Relaxed point defects in Al2PBr3 (I-42d)

Each is one defect in a periodic cell, named by the atoms that it adds and removes. Nearby atoms may have rearranged, and its site needn't be the most stable one. Unless it was free, the lattice is the bulk crystal's, which may come from another functional.

Si in place of one P atom (Al16Br24P7Si, charge +1), relaxed in r2SCAN:
48
Lattice="-11.0793 0 0 0 -11.0793 0 -5.5397 -5.5397 10.9147" pbc="T T T"
Al -0.237 -8.231 0.032
Al -8.395 -10.951 0.136
Al -2.78 -0.306 0.071
Br -3.994 -6.708 0.77
Br -7.016 -9.629 1.324
Br -4.115 -1.605 1.348
Si -1.522 -9.827 1.45
Br -9.726 -6.878 1.385
Br -1.262 -4.108 1.396
P -9.627 -1.407 1.448
Br -6.966 -4.157 1.454
Al -11.057 -11.165 2.772
Al -3.201 -7.026 2.817
Al -10.921 -5.399 2.831
Al -8.122 -2.735 2.786
Br -3.381 -9.435 3.011
Br -4.121 -4.935 3.891
Br -6.908 -12.452 4.119
Br -7.127 -7.052 4.113
P -12.325 -6.794 4.091
Br -12.378 -12.574 4.236
Br -9.679 -9.814 4.237
P -9.566 -4.082 4.171
Al -8.379 -5.698 5.417
Al -11.147 -8.35 5.488
Al -13.647 -5.524 5.584
Al -10.921 -13.925 5.673
Br -4.175 -12.941 6.535
Br -12.671 -9.567 6.603
Br -6.906 -9.689 6.792
P -9.722 -7.016 6.838
Br -6.924 -4.281 6.808
Br -4.088 -6.89 6.941
Br -9.678 -12.603 6.984
P -12.451 -4.131 6.981
Al -8.288 -8.493 8.122
Al -13.995 -13.798 8.229
Al -11.101 -5.65 8.174
Al -5.591 -5.554 8.351
Br -6.719 -12.41 9.43
Br -9.776 -9.614 9.396
Br -12.743 -12.393 9.467
P -6.936 -7.068 9.514
Br -9.712 -15.414 9.596
Br -15.159 -9.579 9.596
Br -12.523 -6.905 9.644
P -15.356 -15.201 9.659
Al -16.446 -8.241 10.847

Si in place of one P atom (Al16Br24P7Si, atomic moments summing to 0.5 μB), relaxed in r2SCAN:
48
Lattice="-11.0793 0 0 0 -11.0793 0 -5.5397 -5.5397 10.9147" pbc="T T T"
Al -8.385 -10.976 0.09
Al -2.788 -0.181 0.089
Br -4.052 -6.854 1.225
Si -1.373 -9.747 1.349
Br -9.688 -6.849 1.329
Br -1.317 -4.133 1.35
Br -4.13 -1.522 1.302
Br -7.054 -9.692 1.368
Br -6.952 -4.132 1.372
P -9.63 -1.416 1.416
Al -11.021 -11.116 2.729
Al -2.871 -8.12 2.659
Al -8.161 -2.793 2.737
Al -11.04 -5.506 2.787
Br -4.006 -9.661 3.874
Br -6.971 -12.543 4.131
P -12.444 -6.905 4.055
Br -7.029 -6.931 4.091
P -9.637 -4.156 4.084
Br -4.051 -4.222 4.06
Br -12.377 -12.518 4.173
Br -9.683 -9.747 4.228
Al -8.369 -5.674 5.389
Al -13.789 -5.443 5.382
Al -11.168 -8.287 5.52
Al -10.951 -2.86 5.565
Br -4.09 -12.595 6.742
Br -12.526 -9.565 6.777
Br -6.902 -9.61 6.781
P -9.694 -6.984 6.847
Br -4.157 -6.866 6.797
Br -6.943 -4.228 6.807
Br -9.696 -12.624 6.885
P -12.466 -4.166 6.851
Al -11.098 -5.592 8.123
Al -13.867 -13.776 8.169
Al -8.275 -8.446 8.159
Al -5.566 -5.549 8.275
Br -6.821 -12.454 9.449
P -15.259 -15.21 9.537
Br -12.567 -12.532 9.538
Br -9.628 -9.694 9.471
P -6.937 -6.983 9.526
Br -9.75 -15.335 9.574
Br -15.214 -9.559 9.556
Br -12.502 -6.897 9.58
Al -5.631 -13.779 10.82
Al -16.495 -8.238 10.849

Si in place of one P atom (Al32Br48P15Si, charge -1), relaxed in r2SCAN:
96
Lattice="5.5397 -5.5397 -10.9147 -5.5397 5.5397 -10.9147 11.0793 11.0793 0" pbc="T T T"
Al 11.078 11.074 -19.17
Br 1.323 1.386 -17.717
Br 4.022 4.17 -17.734
Br 7.046 6.95 -17.708
Br 9.758 9.698 -17.704
Al 2.697 5.431 -16.434
Al 8.38 5.667 -16.431
Al -0.101 2.834 -16.294
Al 11.188 8.243 -16.285
Br 4.073 1.423 -15.069
Br -1.385 1.498 -15.022
P 1.383 4.114 -14.97
Br 6.918 4.235 -15.028
Br 4.136 6.859 -15.019
P 9.702 6.964 -14.96
Br 7.033 9.65 -15.044
Br 12.455 9.588 -15.007
Al 2.785 2.632 -13.655
Al -0.005 5.524 -13.702
Al 11.07 5.534 -13.711
Al 8.31 8.419 -13.634
Al 5.528 5.539 -13.545
Br 4.257 9.675 -12.374
Br 4.177 -1.514 -12.289
Br 1.451 1.4 -12.3
Br 6.912 1.496 -12.281
P 4.137 4.093 -12.318
Br -1.419 4.188 -12.264
Br 1.342 6.826 -12.255
P 6.92 6.976 -12.317
Br 6.91 12.617 -12.303
Br 9.685 4.23 -12.243
Br 12.467 6.86 -12.248
Br 9.627 9.638 -12.248
Al 5.439 -2.846 -10.995
Al 5.656 2.85 -10.994
Al 5.381 8.269 -10.998
Al 5.629 13.912 -10.991
Al 2.827 5.389 -10.788
Al 13.912 5.437 -10.839
Al -2.836 5.627 -10.845
Al 8.207 5.667 -10.829
Br 1.464 -1.46 -9.582
Br 6.862 -1.394 -9.583
Br 4.225 1.372 -9.582
Br 9.63 1.429 -9.562
Br 1.425 4.044 -9.623
Br -1.512 6.896 -9.552
Br 6.879 9.778 -9.592
Br 4.203 12.481 -9.584
Br 9.609 12.535 -9.575
P -4.14 4.149 -9.524
P 6.96 4.145 -9.505
Br 12.579 4.178 -9.543
Br 9.569 6.914 -9.544
P 15.212 6.924 -9.521
Si 4.066 6.968 -9.49
Br 1.383 9.757 -9.527
Al 5.528 5.568 -8.254
Al -2.68 2.765 -8.183
Al 8.417 2.764 -8.195
Al 2.571 8.341 -8.186
Al 13.752 8.309 -8.189
Al 5.545 0.004 -8.114
Al 5.524 11.065 -8.119
P 4.135 -1.391 -6.853
P 6.934 12.469 -6.851
Br 1.498 1.347 -6.844
P 6.953 1.381 -6.844
Br -1.47 4.092 -6.807
Br 4.235 4.11 -6.757
Br 9.625 4.077 -6.796
Br 12.534 6.991 -6.809
P 4.096 9.716 -6.84
Br 9.576 9.728 -6.826
Br 6.89 6.907 -6.708
Br 1.293 7.12 -6.741
Al 2.835 0.102 -5.54
Al 8.225 10.976 -5.538
Al 5.641 2.696 -5.374
Al 5.415 8.374 -5.412
Br 1.369 -1.326 -4.134
P 4.15 1.386 -4.065
Br 6.911 4 -4.055
Br 1.446 4.055 -4.125
Br 9.64 7.026 -4.114
Br 4.142 7.059 -4.103
P 6.91 9.671 -4.073
Br 9.688 12.405 -4.122
Al 2.77 2.853 -2.74
Al 8.293 8.216 -2.741
Al 11.07 11.075 -2.663
P 1.384 1.396 -1.395
Br 4.075 4.07 -1.351
Br 6.97 7.012 -1.36
P 9.68 9.672 -1.395
